Relaxed point defects in CuGa2AsSe2 (I-4m2)

Each is one defect in a periodic cell, named by the atoms that it adds and removes. Nearby atoms may have rearranged, and its site needn't be the most stable one. Unless it was free, the lattice is the bulk crystal's, which may come from another functional.

One interstitial As atom (As10Cu9Ga18Se18, charge -3), loosely relaxed in r2SCAN:
55
Lattice="11.889 0 0 0 11.889 0 5.9445 5.9445 8.4607" pbc="T T T"
Cu 3.954 0.002 -0.001
Cu 7.946 11.882 0.014
Cu 11.917 11.911 0.045
Cu 7.988 3.84 0.098
Se 4.844 6.786 0.8
Se 2.1 4.063 1.32
Se 6.019 3.865 1.419
Se 10.019 3.986 1.371
Se 1.859 8.065 1.401
Se 2.03 11.93 1.4
Se 5.969 11.87 1.354
Se 9.947 11.86 1.389
Se 10.141 7.986 1.458
As 6.677 7.967 1.721
Ga 10.08 1.993 2.807
Ga 13.828 2.084 2.807
Ga 2.091 6.041 2.77
Ga 10.066 5.958 2.849
Ga 5.882 9.898 2.818
Ga 5.996 13.816 2.819
Ga 6.147 5.889 2.908
Ga 13.698 9.981 2.943
Ga 10.068 9.937 2.971
As 4.081 5.997 4.21
As 7.913 9.876 4.16
As 3.917 9.95 4.234
As 8.004 13.843 4.158
As 3.978 13.892 4.206
As 8.104 5.851 4.314
As 12.034 5.956 4.276
As 11.959 13.692 4.266
As 11.897 10.258 4.526
Ga 11.937 8.061 5.528
Ga 7.82 11.846 5.503
Ga 4.043 4.017 5.591
Ga 7.993 7.925 5.619
Ga 11.976 15.726 5.561
Ga 4.002 7.964 5.651
Ga 15.813 11.925 5.669
Ga 8.014 15.752 5.666
Se 9.768 11.704 6.718
Se 5.946 11.904 7.03
Se 14.014 15.917 7.05
Se 9.987 7.924 7.08
Se 13.903 7.922 7.08
Se 6.011 7.959 7.097
Ga 11.994 13.3 7.087
Se 6.01 15.927 7.062
Se 9.958 15.884 7.078
Se 14.123 11.826 7.307
Cu 9.167 13.782 7.852
Cu 5.982 13.886 8.31
Cu 9.972 9.931 8.38
Cu 14.187 13.941 8.449
Cu 6.02 9.937 8.452

One interstitial As atom (As10Cu9Ga18Se18, charge +2, atomic moments summing to 0.7 μB), relaxed in r2SCAN:
55
Lattice="11.889 0 0 0 11.889 0 5.9445 5.9445 8.4607" pbc="T T T"
Cu 3.965 3.969 0.005
Cu 7.945 3.969 0.035
As 8.023 9.931 1.108
Se 2.01 3.959 1.342
Se 5.97 3.969 1.331
Se 9.959 3.953 1.335
Se 5.869 7.821 1.324
Se 5.834 12.016 1.319
Se 10.044 7.834 1.398
Se 2.007 7.906 1.373
Se 1.989 11.886 1.377
Se 10.055 11.954 1.395
Ga 1.988 1.997 2.8
Ga 5.949 2.049 2.812
Ga 9.918 2.042 2.833
Ga 2.006 5.906 2.809
Ga 5.974 5.877 2.815
Ga 9.942 5.852 2.837
Ga 2.012 9.888 2.802
Ga 5.945 9.906 2.769
Ga 10.02 9.871 2.903
As 3.992 5.947 4.218
As 7.951 5.929 4.221
As 11.918 5.938 4.229
As 3.99 9.896 4.212
As 7.945 9.899 4.247
As 3.966 13.858 4.221
As 7.931 13.87 4.213
As 11.905 13.855 4.226
As 11.974 9.894 4.287
Ga 4.093 3.958 5.586
Ga 7.927 3.953 5.626
Ga 11.76 3.955 5.579
Ga 4.01 7.913 5.637
Ga 7.949 7.897 5.644
Ga 4.007 11.879 5.631
Ga 7.939 11.899 5.636
Ga 11.885 7.891 5.674
Ga 11.883 11.898 5.664
Se 13.872 15.899 6.943
Se 5.975 7.951 7.09
Se 9.909 7.97 7.104
Se 13.903 7.982 7.093
Se 5.97 11.883 7.087
Se 9.911 11.884 7.089
Se 13.9 11.88 7.087
Se 5.979 15.852 7.107
Se 9.88 15.868 7.107
Cu 5.994 5.95 8.41
Cu 9.808 5.972 8.393
Cu 13.864 6.034 8.44
Cu 5.968 9.899 8.448
Cu 5.989 13.838 8.434
Cu 9.834 13.842 8.403
Cu 13.862 13.833 8.407

One interstitial Cu atom (As9Cu10Ga18Se18, charge +1), loosely relaxed in r2SCAN:
55
Lattice="11.889 0 0 0 11.889 0 5.9445 5.9445 8.4607" pbc="T T T"
Cu 0.015 0.004 0.005
Cu 3.955 0.005 0.004
Cu 0.005 3.945 0.008
Cu 3.953 3.947 0.007
Cu 7.926 3.912 0.007
Cu 7.927 11.842 0.034
Se 5.959 3.953 1.339
Se 9.931 3.952 1.345
Se 5.851 7.894 1.332
Se 10.013 7.898 1.324
Se 2 3.962 1.356
Se 1.997 7.918 1.357
Se 2.007 11.883 1.365
Se 5.949 11.905 1.36
Se 9.948 11.896 1.357
Cu 7.927 8.801 2.162
Ga 1.983 1.977 2.807
Ga 5.937 1.993 2.808
Ga 9.924 1.984 2.805
Ga 1.978 5.927 2.813
Ga 5.926 5.895 2.818
Ga 9.927 5.903 2.811
Ga 1.983 9.899 2.797
Ga 5.85 9.987 2.861
Ga 10.005 9.98 2.859
As 3.955 5.934 4.232
As 11.894 5.928 4.231
As 7.932 5.967 4.209
As 3.964 13.862 4.223
As 7.934 13.91 4.2
As 11.895 13.868 4.224
As 3.922 9.895 4.273
As 7.928 9.936 4.299
As 11.935 9.893 4.271
Ga 7.92 3.988 5.627
Ga 11.885 11.898 5.645
Ga 3.962 15.837 5.637
Ga 11.893 15.839 5.642
Ga 7.926 7.913 5.681
Ga 11.891 7.887 5.667
Ga 15.843 7.891 5.67
Ga 15.848 11.898 5.65
Ga 7.919 11.99 5.661
Se 5.942 7.938 7.109
Se 9.917 7.939 7.11
Se 13.871 7.896 7.124
Se 13.869 11.844 7.096
Se 5.946 11.883 7.099
Se 9.906 11.881 7.091
Se 5.949 15.9 7.08
Se 9.905 15.906 7.073
Se 13.878 15.856 7.097
Cu 9.791 13.886 8.333
Cu 13.807 13.812 8.375
Cu 6.023 13.883 8.358

One interstitial Ga atom (As9Cu9Ga19Se18, charge +3), relaxed in r2SCAN:
55
Lattice="11.889 0 0 0 11.889 0 5.9445 5.9445 8.4607" pbc="T T T"
Cu 0.043 3.932 0.025
Cu 3.947 3.941 0.042
Cu 0.045 11.895 0.037
Cu 3.976 11.887 0.041
Cu 7.951 11.881 0.011
Cu 7.925 7.916 0.077
Se 5.976 3.923 1.318
Se 9.951 3.918 1.32
Se 5.759 7.921 1.341
Se 5.986 11.892 1.345
Se 9.956 11.899 1.341
Se 2.01 3.957 1.385
Se 2.005 7.937 1.416
Se 10.15 7.922 1.367
Se 2.024 11.895 1.386
Ga 7.936 7.917 2.523
Ga 5.804 5.791 2.825
Ga 10.073 5.776 2.846
Ga 1.993 5.907 2.831
Ga 2.002 9.941 2.835
Ga 1.995 13.864 2.837
Ga 5.919 13.858 2.807
Ga 9.971 13.857 2.809
Ga 5.824 10.02 2.859
Ga 10.063 10.039 2.876
As 7.947 6.004 4.153
As 7.956 9.87 4.223
As 3.971 13.875 4.246
As 7.946 13.877 4.16
As 3.922 5.943 4.3
As 11.959 5.936 4.307
As 3.928 9.917 4.314
As 11.968 9.92 4.313
As 11.915 13.872 4.254
Ga 7.92 15.775 5.645
Ga 11.902 7.923 5.7
Ga 15.854 7.923 5.699
Ga 11.926 11.921 5.684
Ga 15.848 11.925 5.675
Ga 7.935 11.983 5.67
Ga 11.911 15.823 5.684
Ga 15.836 15.827 5.674
Ga 7.948 7.913 5.763
Se 5.948 7.931 7.138
Se 13.884 7.922 7.143
Se 5.97 11.857 7.097
Se 9.913 11.852 7.093
Se 5.976 15.922 7.075
Se 9.876 15.929 7.067
Se 9.941 7.936 7.153
Se 13.895 11.903 7.157
Se 13.882 15.844 7.162
Cu 9.655 13.88 8.25
Cu 6.134 13.882 8.308
Cu 13.889 9.886 8.459

One interstitial Ga atom (As9Cu9Ga19Se18, charge +1), relaxed in r2SCAN:
55
Lattice="11.889 0 0 0 11.889 0 5.9445 5.9445 8.4607" pbc="T T T"
Cu 3.96 3.965 0.018
Cu 7.927 3.974 0.038
Cu 11.884 3.958 0.007
Ga 7.94 9.94 1.169
Se 5.88 11.968 1.342
Se 1.997 3.957 1.355
Se 5.964 3.965 1.359
Se 9.928 3.965 1.361
Se 5.887 7.841 1.37
Se 1.99 7.918 1.362
Se 9.98 7.874 1.392
Se 1.992 11.877 1.362
Se 9.995 11.936 1.379
Ga 1.981 1.975 2.801
Ga 5.951 2.013 2.819
Ga 9.904 2.013 2.826
Ga 1.981 5.926 2.806
Ga 5.95 5.889 2.837
Ga 9.906 5.898 2.839
Ga 1.985 9.893 2.801
Ga 5.937 9.892 2.863
Ga 9.945 9.886 2.911
As 3.966 5.943 4.222
As 11.89 5.946 4.223
As 3.956 9.899 4.233
As 3.964 13.855 4.218
As 7.927 13.856 4.234
As 11.89 13.852 4.219
As 7.93 5.94 4.252
As 7.931 9.897 4.33
As 11.927 9.902 4.263
Ga 4.023 3.956 5.597
Ga 11.8 3.955 5.58
Ga 3.987 7.909 5.643
Ga 3.985 11.886 5.64
Ga 7.912 15.837 5.641
Ga 7.93 7.9 5.704
Ga 11.874 7.907 5.66
Ga 7.926 11.898 5.691
Ga 11.874 11.893 5.659
Se 13.858 15.887 6.953
Se 5.938 7.943 7.119
Se 9.92 7.949 7.13
Se 13.884 8.007 7.074
Se 5.935 11.897 7.112
Se 9.92 11.898 7.119
Se 13.882 11.868 7.077
Se 5.944 15.859 7.102
Se 9.891 15.859 7.098
Cu 5.968 5.936 8.434
Cu 9.849 5.941 8.418
Cu 13.859 6.061 8.386
Cu 13.839 13.785 8.416
Cu 5.951 13.86 8.449
Cu 9.865 13.859 8.443

Se in place of one Cu atom (As9Cu8Ga18Se19, charge +1), loosely relaxed in r2SCAN:
54
Lattice="11.889 0 0 0 11.889 0 5.9445 5.9445 8.4607" pbc="T T T"
Se 12.12 0.687 0.546
Se 1.965 3.925 1.321
Se 5.941 3.947 1.331
Se 9.898 3.992 1.341
Se 1.978 7.847 1.317
Se 5.959 7.893 1.313
Se 9.929 7.905 1.317
Se 6.05 11.869 1.345
Se 9.846 11.945 1.383
Se 2.343 11.757 1.657
Ga 5.928 1.979 2.796
Ga 1.956 5.88 2.782
Ga 5.925 5.927 2.783
Ga 9.887 5.948 2.812
Ga 5.966 9.848 2.766
Ga 9.94 9.815 2.807
Ga 13.84 2.014 2.86
Ga 9.873 2.081 2.863
Ga 13.889 9.681 2.888
As 3.938 5.882 4.183
As 7.899 5.922 4.211
As 11.873 5.913 4.218
As 4.007 9.867 4.215
As 7.942 9.915 4.188
As 11.89 9.869 4.239
As 3.962 13.869 4.22
As 7.891 13.887 4.231
As 11.86 13.85 4.248
Ga 7.928 7.91 5.585
Ga 11.84 7.877 5.648
Ga 15.769 7.859 5.557
Ga 3.946 11.878 5.613
Ga 7.927 11.89 5.619
Ga 3.987 15.809 5.632
Ga 11.876 11.861 5.653
Ga 7.866 15.847 5.671
Ga 11.861 15.836 5.655
Se 5.859 8.219 6.936
Se 5.943 11.985 7.049
Se 9.863 7.903 7.103
Se 13.846 7.957 7.066
Se 9.895 11.863 7.086
Se 13.87 11.883 7.076
Se 9.881 15.829 7.1
Se 13.872 15.825 7.064
Se 5.897 15.903 7.069
Cu 13.864 5.926 8.344
Cu 9.892 13.823 8.441
Cu 13.867 13.837 8.435
Cu 5.927 13.934 8.402
Cu 9.987 17.786 8.448
Cu 9.882 9.872 8.45
Cu 13.845 9.9 8.45
Cu 17.792 10.08 8.457

Se in place of one Ga atom (As9Cu9Ga17Se19, charge +1), loosely relaxed in r2SCAN:
54
Lattice="11.889 0 0 0 11.889 0 5.9445 5.9445 8.4607" pbc="T T T"
Cu 3.926 3.935 0.03
Cu 0.006 7.931 0.006
Cu 7.991 7.868 0.024
Cu 7.972 3.878 0.078
Se 5.967 7.906 1.327
Se 2.009 11.902 1.316
Se 5.958 11.872 1.342
Se 9.91 11.89 1.292
Se 5.958 3.94 1.352
Se 1.979 3.978 1.375
Se 9.968 3.978 1.366
Se 1.979 7.971 1.405
Se 9.967 7.956 1.399
Ga 9.815 1.961 2.733
Ga 2.045 1.963 2.779
Ga 5.938 5.93 2.794
Ga 9.898 5.954 2.83
Ga 13.868 5.959 2.836
Ga 5.933 9.882 2.781
Ga 2.056 9.976 2.813
Ga 9.841 9.961 2.782
Ga 5.916 13.843 2.803
As 11.849 13.95 4.056
As 3.966 5.941 4.224
As 7.915 5.94 4.22
As 11.882 5.983 4.244
As 7.9 9.905 4.22
As 11.876 9.958 4.171
As 7.9 13.862 4.212
As 3.995 9.923 4.255
As 3.965 13.845 4.254
Ga 7.905 3.954 5.627
Ga 7.907 7.919 5.632
Ga 15.848 7.92 5.637
Ga 7.836 11.885 5.619
Se 11.846 11.985 5.606
Ga 15.842 15.845 5.635
Ga 11.871 3.97 5.651
Ga 11.884 7.971 5.695
Ga 4.029 11.882 5.706
Se 5.942 7.932 7.092
Se 9.889 7.933 7.099
Se 13.878 7.92 7.105
Se 5.986 11.904 7.148
Se 9.89 15.836 7.085
Se 13.859 15.808 7.086
Se 5.939 15.856 7.087
Se 9.657 11.849 7.201
Se 14.17 11.815 7.309
Cu 5.946 5.926 8.432
Cu 5.955 9.875 8.444
Cu 9.921 17.803 8.429
Cu 13.84 17.778 8.418
Cu 9.859 13.808 8.459

As in place of one Cu atom (As10Cu8Ga18Se18, charge +2), loosely relaxed in r2SCAN:
54
Lattice="11.889 0 0 0 11.889 0 5.9445 5.9445 8.4607" pbc="T T T"
Cu 7.899 3.967 -0.001
Cu 11.882 4.021 0.015
Cu 11.893 7.879 0.098
Se 1.993 3.924 1.347
Se 5.945 3.964 1.345
Se 9.907 3.979 1.333
Se 5.952 7.925 1.35
Se 9.891 7.894 1.346
Se 5.998 11.904 1.345
Se 9.845 11.873 1.331
Se 2.026 7.886 1.368
Se 2.214 11.809 1.545
Ga 5.947 1.995 2.793
Ga 9.929 2.062 2.826
Ga 5.928 5.938 2.786
Ga 9.9 5.926 2.819
Ga 13.847 5.896 2.804
Ga 9.932 9.811 2.827
Ga 5.945 9.902 2.778
Ga 13.894 2.024 2.883
Ga 13.883 9.778 2.897
As 3.949 5.942 4.207
As 11.875 5.934 4.228
As 7.904 5.951 4.216
As 3.985 9.932 4.225
As 7.933 9.948 4.188
As 11.884 9.892 4.247
As 11.892 13.85 4.238
As 7.927 13.872 4.222
As 4 13.878 4.259
Ga 8.004 3.982 5.622
Ga 15.754 3.987 5.622
Ga 15.722 7.942 5.557
Ga 7.961 7.956 5.568
Ga 11.869 15.846 5.635
Ga 11.838 7.903 5.654
Ga 7.94 11.895 5.653
Ga 11.879 11.872 5.665
Ga 15.841 11.892 5.671
Se 5.861 8.168 6.91
Se 9.861 7.94 7.106
Se 13.831 7.97 7.086
Se 5.958 11.947 7.1
Se 9.905 11.894 7.106
Se 13.867 11.898 7.101
Se 5.926 15.784 7.118
Se 13.839 15.836 7.105
Se 9.92 15.855 7.118
Cu 9.952 5.94 8.439
Cu 13.826 5.947 8.356
As 6.053 6.052 8.453
Cu 9.896 9.9 8.455
Cu 9.911 13.848 8.451
Cu 13.841 13.841 8.456

As in place of one Cu atom (As10Cu8Ga18Se18, charge +1, atomic moments summing to 0.6 μB), loosely relaxed in r2SCAN:
54
Lattice="11.889 0 0 0 11.889 0 5.9445 5.9445 8.4607" pbc="T T T"
Cu 3.919 3.941 0.008
Cu 7.878 3.955 -0.001
Cu 11.849 4.016 0.004
Cu 3.945 7.895 0.01
Cu 7.891 7.931 0.004
Cu 8.003 11.892 0.047
Cu 11.881 7.911 0.1
Se 9.887 3.957 1.34
Se 10.032 11.88 1.308
Se 1.956 3.901 1.358
Se 5.919 3.96 1.354
Se 2.004 7.892 1.397
Se 5.937 7.932 1.364
Se 9.887 7.925 1.363
Se 6.009 11.899 1.353
Se 2.258 11.802 1.634
Ga 5.94 1.982 2.807
Ga 9.924 1.954 2.769
Ga 5.906 5.939 2.794
Ga 9.886 5.928 2.798
Ga 13.816 5.882 2.805
Ga 5.912 9.912 2.806
Ga 9.9 9.931 2.774
Ga 13.816 9.786 2.941
Ga 13.869 13.896 2.92
As 3.917 5.948 4.21
As 7.896 5.937 4.202
As 11.85 5.93 4.237
As 3.934 9.943 4.249
As 7.924 9.949 4.175
As 7.943 13.836 4.191
As 11.821 9.881 4.278
As 3.991 13.89 4.279
As 11.863 13.85 4.259
Ga 7.935 7.951 5.548
Ga 8.001 3.935 5.577
Ga 15.76 3.998 5.643
Ga 15.661 7.947 5.57
Ga 7.919 11.884 5.648
Ga 11.801 7.896 5.676
Ga 11.865 11.871 5.677
Ga 15.817 11.905 5.694
Ga 11.87 15.841 5.653
Se 5.828 8.198 6.852
Se 9.826 7.928 7.118
Se 13.791 7.938 7.114
Se 9.881 11.887 7.122
Se 13.843 11.91 7.128
Se 5.945 11.966 7.112
Se 5.974 15.784 7.056
Se 9.906 15.839 7.113
Se 13.842 15.883 7.128
As 6.702 6.108 8.003
Cu 9.947 17.806 8.451

Cu in place of one Se atom (As9Cu10Ga18Se17, charge +1), relaxed in r2SCAN:
54
Lattice="11.889 0 0 0 11.889 0 5.9445 5.9445 8.4607" pbc="T T T"
Cu 11.88 0.012 0.008
Cu 7.911 0.065 0.025
Cu 3.971 3.928 0.036
Cu 7.91 3.904 0.048
Cu 11.884 3.945 0.009
Cu 11.858 7.917 0.061
Cu 5.996 7.911 1.177
Se 5.943 11.911 1.325
Se 5.958 3.944 1.364
Se 9.932 3.947 1.377
Se 1.993 3.954 1.369
Se 2.007 7.928 1.4
Se 9.881 7.928 1.42
Se 1.99 11.897 1.363
Se 9.922 11.899 1.369
Ga 5.953 6.006 2.71
Ga 5.923 9.814 2.686
Ga 1.997 5.91 2.841
Ga 9.898 5.901 2.849
Ga 9.878 9.941 2.849
Ga 13.874 9.934 2.84
Ga 5.95 13.832 2.847
Ga 1.981 13.861 2.821
Ga 9.909 13.858 2.833
As 4.005 5.943 4.208
As 7.902 5.946 4.224
As 11.896 5.94 4.242
As 3.991 9.904 4.205
As 7.876 9.907 4.214
As 11.88 9.903 4.239
As 3.961 13.862 4.244
As 7.933 13.865 4.257
As 11.894 13.861 4.25
Ga 3.979 7.922 5.621
Ga 7.911 7.929 5.637
Ga 3.989 11.868 5.648
Ga 3.988 15.846 5.645
Ga 11.887 15.843 5.644
Ga 11.885 7.921 5.655
Ga 7.884 11.878 5.667
Ga 11.885 11.877 5.658
Ga 7.874 15.845 5.661
Se 5.944 7.944 7.102
Se 9.899 7.959 7.09
Se 13.892 7.954 7.077
Se 13.862 11.834 7.118
Se 5.936 11.912 7.146
Se 9.921 11.877 7.141
Se 5.932 15.865 7.143
Se 9.914 15.902 7.125
Se 13.867 15.924 7.121
Cu 14.08 13.873 8.279
Cu 9.778 13.891 8.356
Cu 9.894 5.993 8.457

Cu in place of one Se atom (As9Cu10Ga18Se17, charge -1), loosely relaxed in r2SCAN:
54
Lattice="11.889 0 0 0 11.889 0 5.9445 5.9445 8.4607" pbc="T T T"
Cu 3.939 0.077 0.026
Cu 7.916 0.068 0.038
Cu 3.951 3.892 0.04
Cu 7.932 3.905 0.041
Cu 11.882 3.92 0.003
Cu 11.87 11.895 0.02
Cu 11.881 7.907 0.061
Cu 5.951 7.911 1.096
Se 5.957 3.781 1.354
Se 1.986 3.944 1.388
Se 9.936 3.949 1.394
Se 2.006 7.94 1.434
Se 1.982 11.905 1.392
Se 9.921 11.904 1.4
Se 5.942 12.001 1.351
Se 9.926 7.941 1.452
Ga 5.957 5.984 2.378
Ga 5.922 9.788 2.474
Ga 2.027 5.907 2.869
Ga 9.886 5.907 2.884
Ga 9.873 9.946 2.908
Ga 13.903 9.943 2.893
Ga 5.949 13.819 2.88
Ga 9.899 13.868 2.866
Ga 13.882 13.866 2.861
As 4.083 5.917 4.136
As 7.826 5.926 4.143
As 4.052 9.931 4.188
As 7.826 9.923 4.186
As 11.905 5.944 4.257
As 11.894 9.931 4.283
As 3.961 13.852 4.295
As 7.932 13.856 4.302
As 11.893 13.866 4.288
Ga 3.993 7.911 5.549
Ga 3.979 3.992 5.64
Ga 7.891 3.998 5.641
Ga 7.888 7.917 5.556
Ga 11.893 7.931 5.675
Ga 7.91 11.833 5.679
Ga 15.837 11.833 5.69
Ga 11.888 11.892 5.732
Ga 11.889 15.858 5.68
Se 9.861 7.95 7.044
Se 5.945 7.923 7.079
Se 13.926 7.949 7.051
Se 5.943 15.864 7.141
Se 9.906 15.925 7.14
Se 13.867 15.929 7.143
Se 5.944 11.899 7.158
Se 9.914 11.872 7.176
Se 13.852 11.886 7.191
Cu 9.698 13.908 8.325
Cu 14.099 13.921 8.373

Cu in place of one Se atom (As9Cu10Ga18Se17, charge -3), relaxed in r2SCAN:
54
Lattice="11.889 0 0 0 11.889 0 5.9445 5.9445 8.4607" pbc="T T T"
Cu 7.943 0.065 0.016
Cu 11.872 3.896 0.027
Cu 3.765 7.807 0.045
Cu 0.014 11.868 0.012
Cu 3.981 11.85 0.035
Cu 3.971 3.898 0.081
Cu 7.859 3.995 0.104
Cu 7.805 8.148 0.374
Ga 5.917 6.843 1.076
Se 1.972 3.945 1.428
Se 9.929 3.972 1.43
Se 2.008 11.872 1.428
Se 5.987 11.857 1.358
Se 9.962 11.877 1.424
Se 5.914 4.044 1.459
Se 1.863 7.906 1.504
Se 10.001 7.927 1.473
Ga 6.406 9.365 2.065
Cu 4.389 8.025 2.473
Ga 5.921 1.983 2.735
Ga 2.034 13.856 2.897
Ga 9.892 13.865 2.876
Ga 9.832 5.929 2.978
Ga 13.933 5.871 2.997
Ga 2.11 9.936 2.979
Ga 9.947 9.912 2.958
As 7.708 5.944 4.101
As 4.194 5.95 4.085
As 4.237 9.87 4.14
As 7.862 9.822 4.173
As 7.88 13.861 4.246
As 11.883 5.928 4.324
As 11.959 9.925 4.344
As 4.012 13.812 4.295
As 11.899 13.859 4.299
Ga 3.962 4.023 5.573
Ga 7.929 4.035 5.588
Ga 7.967 7.827 5.59
Ga 3.948 7.878 5.568
Ga 7.848 11.806 5.569
Ga 15.709 11.737 5.695
Ga 11.904 15.838 5.745
Ga 11.922 7.917 5.75
Ga 11.892 11.905 5.785
Se 5.97 7.91 7.08
Se 9.906 7.913 7.141
Se 13.925 8.013 7.149
Se 5.933 11.843 7.097
Se 9.826 11.835 7.108
Se 5.959 15.856 7.088
Se 9.904 15.783 7.19
Se 13.92 15.889 7.15
Se 13.812 12.066 7.317
Cu 17.757 13.83 8.385

Cu in place of one Se atom (As9Cu10Ga18Se17, charge -2, atomic moments summing to 0.6 μB), loosely relaxed in r2SCAN:
54
Lattice="11.889 0 0 0 11.889 0 5.9445 5.9445 8.4607" pbc="T T T"
Cu 7.944 0.074 0.018
Cu 11.879 3.892 0.034
Cu 3.812 7.816 0.003
Cu 0.01 11.87 0.01
Cu 3.986 11.86 0.034
Cu 3.978 3.896 0.069
Cu 7.888 4.017 0.078
Cu 7.75 8.144 0.372
Ga 5.957 6.701 1.149
Se 1.987 3.951 1.417
Se 5.936 4.01 1.419
Se 9.933 3.979 1.421
Se 2.009 11.875 1.411
Se 5.989 11.869 1.361
Se 9.959 11.888 1.416
Se 1.928 7.907 1.484
Se 9.937 7.93 1.473
Ga 6.301 9.447 2.218
Cu 4.376 7.945 2.484
Ga 5.95 1.981 2.756
Ga 9.933 9.933 2.94
Ga 2.028 13.86 2.873
Ga 9.899 13.875 2.865
Ga 9.813 5.916 2.977
Ga 13.907 5.859 2.995
Ga 2.087 9.951 2.959
As 4.154 5.95 4.112
As 7.693 5.943 4.102
As 7.877 9.842 4.202
As 4.192 9.851 4.156
As 11.865 5.941 4.313
As 11.946 9.926 4.321
As 4.015 13.819 4.267
As 7.9 13.869 4.255
As 11.904 13.869 4.282
Ga 3.979 3.985 5.596
Ga 7.919 4.039 5.595
Ga 7.959 7.822 5.595
Ga 3.944 7.866 5.602
Ga 7.861 11.829 5.589
Ga 11.917 7.926 5.739
Ga 15.781 11.771 5.675
Ga 11.921 11.912 5.749
Ga 11.895 15.846 5.723
Se 5.966 7.913 7.085
Se 9.905 7.913 7.131
Se 13.914 8.015 7.148
Se 5.945 11.847 7.114
Se 9.871 11.829 7.098
Se 5.955 15.847 7.105
Se 9.908 15.804 7.177
Se 13.893 15.899 7.159
Se 13.863 12.051 7.255
Cu 17.736 13.818 8.428

Cu in place of one As atom (As8Cu10Ga18Se18, charge +2), loosely relaxed in r2SCAN:
54
Lattice="11.889 0 0 0 11.889 0 5.9445 5.9445 8.4607" pbc="T T T"
Cu 7.991 3.984 0.004
Cu 7.941 7.925 0.001
Cu 11.876 7.916 0.04
Cu 3.987 0.091 0.084
Cu 3.95 3.791 0.133
Se 1.912 3.978 1.318
Se 2.026 7.909 1.302
Se 5.933 7.922 1.289
Se 1.924 11.837 1.278
Se 6.011 3.954 1.351
Se 9.914 7.942 1.378
Se 6.011 11.89 1.355
Se 9.942 3.929 1.453
Se 9.936 11.96 1.473
Ga 2.458 1.954 2.438
Ga 6.009 1.973 2.791
Ga 2.009 5.968 2.802
Ga 5.949 5.964 2.77
Ga 9.906 5.964 2.828
Ga 1.995 9.858 2.784
Ga 5.951 9.867 2.775
Ga 9.914 9.911 2.837
Ga 9.994 13.885 3.013
As 11.912 5.94 4.206
As 3.98 5.954 4.195
As 7.907 5.962 4.209
As 3.971 9.901 4.184
As 7.91 9.899 4.212
As 11.918 9.913 4.215
As 4.015 13.872 4.252
As 7.922 13.877 4.352
Cu 10.455 13.866 5.513
Ga 11.889 3.939 5.607
Ga 15.816 4.008 5.633
Ga 3.974 7.93 5.609
Ga 7.896 7.928 5.623
Ga 15.822 11.841 5.631
Ga 11.896 11.92 5.607
Ga 7.804 4.033 5.668
Ga 11.933 7.923 5.674
Ga 7.804 11.826 5.68
Se 5.933 7.938 7.08
Se 9.914 7.924 7.059
Se 13.923 7.957 7.101
Se 9.865 11.791 7.085
Se 5.86 11.907 7.141
Se 13.862 11.922 7.097
Se 5.864 15.859 7.135
Se 9.852 15.928 7.074
Se 13.855 15.861 7.091
Cu 9.909 13.842 8.26
Cu 13.911 5.952 8.447
Cu 17.7 5.955 8.419
Cu 17.719 9.884 8.416

Cu in place of one As atom (As8Cu10Ga18Se18, charge -2), loosely relaxed in r2SCAN:
54
Lattice="11.889 0 0 0 11.889 0 5.9445 5.9445 8.4607" pbc="T T T"
Cu 4.034 3.893 0.021
Cu 7.97 7.879 0.009
Cu 3.92 7.966 0.025
Se 2.024 4.11 1.243
Se 9.906 11.724 1.237
Se 2.017 11.945 1.328
Se 9.948 3.86 1.403
Se 6.007 3.966 1.37
Se 9.952 7.828 1.399
Se 5.968 7.921 1.358
Se 1.966 7.998 1.415
Se 5.958 11.906 1.374
Ga 13.594 2.173 2.731
Ga 5.957 5.939 2.83
Ga 13.826 5.976 2.824
Ga 9.924 9.834 2.807
Ga 5.924 9.904 2.814
Ga 13.792 10.014 2.819
Ga 10.187 13.53 2.822
Ga 9.976 5.839 2.855
Ga 5.962 13.873 2.875
As 3.882 13.893 4.131
As 3.961 5.938 4.226
As 7.956 5.903 4.239
As 3.927 9.934 4.218
As 7.914 9.895 4.228
As 8.039 13.819 4.163
Cu 11.925 13.902 4.227
As 11.915 5.857 4.323
As 11.839 10.02 4.293
Ga 3.962 7.933 5.623
Ga 7.926 7.902 5.639
Ga 11.895 7.94 5.576
Ga 7.857 11.904 5.649
Ga 15.749 11.954 5.601
Ga 11.553 12.167 5.635
Ga 3.998 15.803 5.631
Ga 8.035 15.772 5.638
Ga 12.084 15.57 5.725
Se 6.019 15.832 7.041
Se 5.944 7.947 7.095
Se 9.928 7.936 7.079
Se 13.876 7.985 7.083
Se 5.85 11.928 7.055
Se 13.771 11.926 7.053
Se 9.968 15.886 7.127
Se 9.747 11.885 7.22
Se 14.021 15.891 7.212
Cu 13.804 6.013 8.432
Cu 17.79 9.947 8.447
Cu 5.985 17.787 8.43
Cu 9.922 5.958 8.458
Cu 13.927 9.96 8.458
Cu 5.948 13.869 8.457
